Relaxed structures from a DFT study of the aqueous equilibrium [TaO(OH)3(H2O)2] + CH3O3S⁻ + H⁺ ⇌ [Ta(CH3O3S)(OH)4(H2O)] + H2O; ligand, in any protonation state: methanesulfonate

They can include metastable forms and fragments. Learned potentials proposed many of the starting structures.

A dissolved species (1 C, 9 H, 8 O, 1 S and 1 Ta atoms, singlet), relaxed in B3LYP-D4 in a continuum of water:
20
pbc="F F F"
Ta 0.791 0.373 1.337
O -0.175 -2.244 -1.168
S -1.33 -1.467 -0.718
C -1.806 -0.388 -2.032
O -0.935 -0.547 0.411
O -2.483 -2.255 -0.329
H -2.11 -1.014 -2.882
H -0.944 0.237 -2.296
H -2.645 0.229 -1.684
O 0.477 -0.391 3.061
O 2.359 1.363 1.831
O 1.049 1.252 -0.742
O 1.701 -1.096 0.483
O -0.482 1.83 1.481
H 0.856 -1.233 3.358
H 2.92 1.882 1.234
H 0.938 2.21 -0.859
H 1.827 0.988 -1.26
H 1.288 -1.671 -0.194
H -1.297 1.942 0.969

A dissolved species (1 C, 11 H, 9 O, 1 S and 1 Ta atoms, singlet), relaxed in B3LYP-D4 in a continuum of water:
23
pbc="F F F"
Ta -1.279 0.749 -0.057
O 2.19 0.128 1.726
S 1.703 -1.06 1.008
C 2.705 -1.258 -0.434
O 0.31 -0.82 0.516
O 1.77 -2.291 1.774
H 3.727 -1.485 -0.103
H 2.297 -2.089 -1.024
H 2.687 -0.323 -1.007
O -2.191 -0.342 1.266
O 0.097 1.262 -1.324
O -1.877 2.559 0.395
O -0.022 1.57 1.622
O -2.863 0.95 -1.212
O -1.383 -1.16 -1.352
H 0.895 1.212 1.747
H -1.8 -1.109 1.709
H 0.773 0.718 -1.753
H -2.664 2.853 -0.089
H 0.015 2.54 1.643
H -3.179 0.158 -1.673
H -0.665 -1.756 -1.072
H -1.247 -1.004 -2.303

A dissolved species (1 C, 9 H, 8 O, 1 S and 1 Ta atoms, singlet), relaxed in B3LYP-D4 in a continuum of water:
20
pbc="F F F"
Ta 1.493 0.198 -0.521
O -1.952 -1.012 -1.362
S -1.512 -1.489 -0.051
C -2.398 -0.59 1.184
O -0.064 -1.131 0.177
O -1.709 -2.907 0.183
H -3.465 -0.824 1.065
H -2.214 0.48 1.031
H -2.038 -0.912 2.169
O 2.688 -1.203 -1.035
O 2.649 1.653 -0.998
O -0.031 1.777 0.081
O 0.41 0.2 -2.118
O 1.843 0.238 1.386
H 3.354 -1.593 -0.446
H -0.404 2.343 -0.614
H 2.447 2.597 -0.917
H 0.17 2.349 0.839
H -0.51 -0.133 -2.147
H 1.243 -0.04 2.094

A dissolved species (1 C, 9 H, 8 O, 1 S and 1 Ta atoms, singlet), relaxed in B3LYP-D4 in a continuum of water:
20
pbc="F F F"
Ta -0.039 0.264 1.571
O 0.514 -2.961 -1.533
S 0.607 -1.526 -1.341
C -0.284 -0.729 -2.639
O -0.123 -1.131 -0.079
O 1.968 -0.991 -1.329
H -1.319 -1.095 -2.621
H -0.249 0.354 -2.467
H 0.204 -0.989 -3.588
O 0.019 -1.089 2.921
O -1.945 0.278 1.215
O -0.077 1.786 -0.111
O -0.01 1.756 2.777
O 1.839 0.267 1.126
H -0.765 -1.477 3.34
H -2.388 -0.031 0.412
H 0.706 2.344 -0.253
H -0.858 2.355 -0.213
H 0.007 2.693 2.53
H 2.193 -0.078 0.282

A dissolved species with 12 outer waters (1 C, 33 H, 20 O, 1 S and 1 Ta atoms, singlet), relaxed in B3LYP-D4 in a continuum of water:
56
pbc="F F F"
Ta 0.051 -1.002 0.58
O -1.07 -2.345 -2.791
S -2.177 -1.824 -1.985
C -2.647 -0.259 -2.65
O -1.729 -1.554 -0.582
O -3.358 -2.678 -1.961
H -2.978 -0.422 -3.684
H -1.776 0.407 -2.616
H -3.464 0.139 -2.036
O -0.307 -2.332 1.896
O 1.639 -0.312 1.36
O 0.343 0.427 -1.071
O 0.888 -2.25 -0.708
O -1.173 0.323 1.268
H -0.542 -2.097 2.838
H 2.429 0.096 0.871
H 0.169 1.407 -1.015
H 0.638 0.197 -1.989
H 0.44 -2.533 -1.526
H -2.136 0.448 1.047
O 2.767 3.217 -0.454
H 3.229 3.943 -0.899
H 1.82 3.279 -0.724
O -3.787 0.679 0.784
H -3.925 1.255 0.017
H -4.231 -0.172 0.547
O -0.712 -1.525 4.416
H -0.073 -0.77 4.354
H -1.579 -1.112 4.545
O 0.957 -0.431 -3.552
H 0.711 0.146 -4.292
H 0.283 -1.14 -3.535
O -0.379 2.9 1.854
H -0.619 1.948 1.765
H 0.576 2.912 2.098
O 3.647 0.639 0.007
H 3.388 1.543 -0.282
H 3.558 0.056 -0.785
O -4.983 -1.736 0.195
H -4.526 -2.144 -0.569
H -5.906 -1.643 -0.087
O 0.054 3.05 -0.79
H -0.206 3.125 0.171
H -0.584 3.573 -1.299
O 2.363 3.066 2.302
H 2.617 3.144 1.354
H 2.694 2.198 2.579
O 3.197 -1.242 -1.965
H 2.491 -1.675 -1.435
H 2.684 -0.864 -2.705
O 2.543 -4.24 0.329
H 3.339 -4.213 -0.221
H 1.963 -3.539 -0.042
O 1.194 0.42 4.012
H 0.8 1.306 3.987
H 1.4 0.214 3.071

A dissolved species with 12 outer waters (1 C, 33 H, 20 O, 1 S and 1 Ta atoms, singlet), relaxed in B3LYP-D4 in a continuum of water:
56
pbc="F F F"
Ta -0.673 -0.93 0.922
O -1.986 -3.122 -1.847
S -3.031 -2.272 -1.271
C -3.333 -0.95 -2.403
O -2.531 -1.612 -0.013
O -4.288 -2.948 -1.01
H -3.658 -1.395 -3.353
H -2.401 -0.386 -2.53
H -4.121 -0.312 -1.985
O -0.907 -1.889 2.549
O 1.053 -0.196 1.398
O -0.437 0.197 -0.968
O 0.039 -2.41 -0.145
O -1.847 0.529 1.387
H -0.343 -2.665 2.826
H 1.7 0.135 0.707
H -0.407 1.195 -0.885
H 0.278 -0.078 -1.6
H -0.499 -2.836 -0.844
H -2.642 0.883 0.902
O -0.421 2.851 -0.717
H -0.68 3.016 0.226
H -1.22 3.058 -1.251
O -3.921 1.659 0.134
H -4.605 1.038 -0.159
H -3.593 2.089 -0.689
O -0.97 3.081 1.97
H -1.305 2.157 1.928
H -0.041 2.971 2.277
O 1.641 -0.506 -2.529
H 1.714 -0.454 -3.494
H 2.004 -1.39 -2.251
O 2.504 -2.758 -1.32
H 3.198 -2.401 -0.718
H 1.672 -2.711 -0.794
O 4.334 -1.542 0.419
H 3.9 -1.741 1.277
H 3.981 -0.657 0.185
O 2.743 -1.912 2.725
H 3.1 -1.499 3.526
H 2.112 -1.251 2.345
O 2.85 0.704 -0.36
H 2.51 0.426 -1.239
H 2.754 1.685 -0.333
O 0.819 -3.8 3.277
H 1.602 -3.224 3.099
H 0.882 -4.521 2.632
O 1.701 2.435 2.51
H 2.001 2.804 1.653
H 1.499 1.5 2.306
O 2.218 3.352 -0.132
H 2.673 4.129 -0.491
H 1.31 3.354 -0.514
O -2.836 2.948 -2.088
H -3.279 3.769 -2.355
H -2.815 2.401 -2.89
